Relaxed structures from a DFT study of Zn on Ga's site next to Zn on Ga's site in InGaZnO4 (P2/m); Ga and Zn ordered in rows

They can include metastable forms, forms that only their symmetry keeps from distorting, and reference structures, such as a clean host or a free molecule. Many lattices were held, and may come from another functional. Learned potentials proposed many of the starting structures, and made any amorphous part.

A supercell with the defect (22 Ga, 24 In, 96 O and 26 Zn atoms, charge -1, net moment 1 μB), relaxed in HSE06:
168
Lattice="-6.6269 -7.6318 8.5523 -6.6422 7.5823 -8.6074 -3.3892 -9.5682 -8.6349" pbc="T T T"
O -9.971 -1.946 -14.949
Ga -8.354 -2.911 -14.734
O -13.333 -5.809 -12.825
O -6.709 -5.764 -12.807
O -8.362 -2.917 -12.798
O -10.005 -0.069 -12.796
O -10.002 -5.785 -12.689
O -11.647 -2.921 -12.674
O -8.294 2.826 -12.677
In -11.665 -4.847 -11.671
In -8.359 -4.825 -11.674
In -6.688 -1.954 -11.681
In -8.333 0.897 -11.678
In -10.01 -1.973 -11.637
O -11.701 -6.77 -10.685
O -6.706 -3.869 -10.685
O -8.348 -1.013 -10.683
O -8.342 -6.745 -10.594
O -9.997 -3.89 -10.57
Zn -11.662 -6.743 -8.658
Zn -5.042 -6.718 -8.7
Zn -6.692 -3.87 -8.697
Zn -8.341 -1.009 -8.691
Ga -13.361 -9.614 -8.649
Ga -6.718 -9.595 -8.628
Ga -8.357 -6.748 -8.647
Ga -10.014 -3.881 -8.582
Ga -11.662 -1.026 -8.579
Ga -5.038 -1.006 -8.595
Ga -6.69 1.847 -8.581
O -13.411 -7.739 -8.471
O -8.385 -4.882 -8.475
O -10.039 -1.992 -8.521
O -9.933 -7.683 -8.385
O -6.746 -7.717 -8.426
O -11.645 -4.787 -8.4
O -6.722 3.731 -8.382
O -4.979 -4.786 -8.305
O -6.636 -1.933 -8.301
O -8.29 0.926 -8.287
O -9.939 -3.843 -6.555
O -13.379 -9.635 -6.486
O -6.738 -9.603 -6.462
O -15.029 -6.792 -6.487
O -8.392 -6.759 -6.469
O -11.592 -0.976 -6.55
O -9.936 -9.573 -6.377
O -11.582 -6.831 -6.438
O -3.422 -3.86 -6.44
O -5.064 -1.019 -6.442
O -6.706 1.839 -6.434
O -8.348 4.7 -6.432
O -4.969 -6.675 -6.335
O -13.316 -3.881 -6.322
O -6.611 -3.826 -6.343
O -8.255 -0.962 -6.333
O -9.907 1.896 -6.332
O -4.933 4.775 -6.312
Ga -8.33 -10.53 -6.156
Ga -9.977 -7.701 -6.152
Zn -11.664 -10.534 -6.098
Zn -13.302 -7.693 -6.1
Zn -6.689 -7.665 -6.066
Ga -3.362 -7.652 -6.127
Zn -11.545 -4.881 -6.129
Zn -8.332 -4.817 -6.075
Ga -5.01 -4.795 -6.139
Zn -9.983 -1.959 -6.067
Ga -6.658 -1.944 -6.146
Ga -8.305 0.912 -6.131
Zn -4.996 0.918 -6.05
Zn -5.039 -10.519 -6.044
Zn -3.346 -1.917 -6.041
Zn -6.646 3.773 -6.033
O -8.348 -10.516 -4.217
O -9.989 -7.679 -4.208
O -5.004 -4.798 -4.198
O -6.661 -1.95 -4.201
O -8.309 0.91 -4.188
O -10 -13.382 -4.125
O -11.63 -10.516 -4.112
O -13.288 -7.664 -4.115
O -6.66 -7.645 -4.082
O -11.662 -4.814 -4.131
O -8.316 -4.798 -4.087
O -13.299 -1.972 -4.121
O -9.963 -1.944 -4.079
O -3.315 -1.919 -4.053
O -11.599 0.916 -4.074
O -4.969 0.93 -4.065
In -11.668 -12.44 -3.127
In -8.354 -12.434 -3.14
In -9.994 -9.571 -3.077
In -6.679 -9.554 -3.064
In -11.649 -6.716 -3.096
In -8.332 -6.713 -3.073
In -5.012 -6.7 -3.066
In -9.991 -3.861 -3.078
In -6.667 -3.847 -3.094
In -3.341 -3.832 -3.067
In -11.636 -1.007 -3.07
In -8.316 -0.999 -3.086
In -4.992 -0.985 -3.071
In -9.955 1.861 -3.058
In -3.319 1.886 -3.068
In -13.287 -3.863 -3.045
In -1.67 -0.969 -3.033
In -6.64 1.868 -3.047
O -11.699 -14.356 -2.131
O -6.724 -11.496 -2.13
O -8.356 -8.626 -2.069
O -10 -5.781 -2.079
O -3.357 -5.742 -2.077
O -5.022 -2.903 -2.074
O -6.667 -0.064 -2.078
O -8.362 -14.323 -1.991
O -9.995 -11.495 -1.994
O -11.659 -8.621 -1.987
O -5.02 -8.587 -1.96
O -13.32 -5.783 -1.963
O -6.662 -5.729 -1.979
O -11.633 -2.908 -2.044
O -8.31 -2.898 -1.96
O -9.96 -0.049 -1.957
O -1.699 -2.884 -1.907
O -3.326 -0.02 -1.936
Zn -6.677 -11.469 -0.178
Ga -8.363 -14.342 -0.051
Ga -10.011 -11.487 -0.053
Zn -9.983 -5.752 -0.102
Zn -3.348 -5.738 -0.085
Zn -11.629 -2.899 -0.075
Zn -4.986 -2.884 -0.093
Zn -6.629 -0.039 -0.089
Zn -8.322 -8.608 -0.045
Ga -6.671 -5.74 -0.035
Ga -8.32 -2.893 -0.021
Ga -1.692 -2.878 0.028
O -10.064 -9.617 0.127
O -5.069 -6.698 0.133
O -8.386 -12.453 0.176
O -6.619 -9.571 0.215
O -11.7 -6.753 0.168
O -8.268 -6.638 0.246
O -6.705 -3.858 0.192
O -8.357 -1.014 0.185
O -1.722 -0.996 0.214
O -9.965 -15.255 0.257
O -9.915 -3.813 0.297
O -3.291 -3.802 0.325
O -11.572 -0.959 0.296
O -4.92 -0.957 0.306
O -6.694 -5.766 2.146
O -8.337 -2.902 2.148
O -8.364 -8.497 2.172
O -9.918 -5.695 2.243
O -4.91 -2.839 2.289
Ga -8.309 -6.668 2.439
Ga -9.94 -3.819 2.441
Zn -8.393 -12.456 2.512
Zn -6.653 -9.431 2.487
Zn -4.981 -6.679 2.542
Zn -6.634 -3.832 2.521
Ga -3.301 -3.814 2.479
O -8.298 -6.688 4.39
In -6.634 -5.729 5.515
O -6.665 -7.624 6.535
Zn -6.635 -7.627 8.513
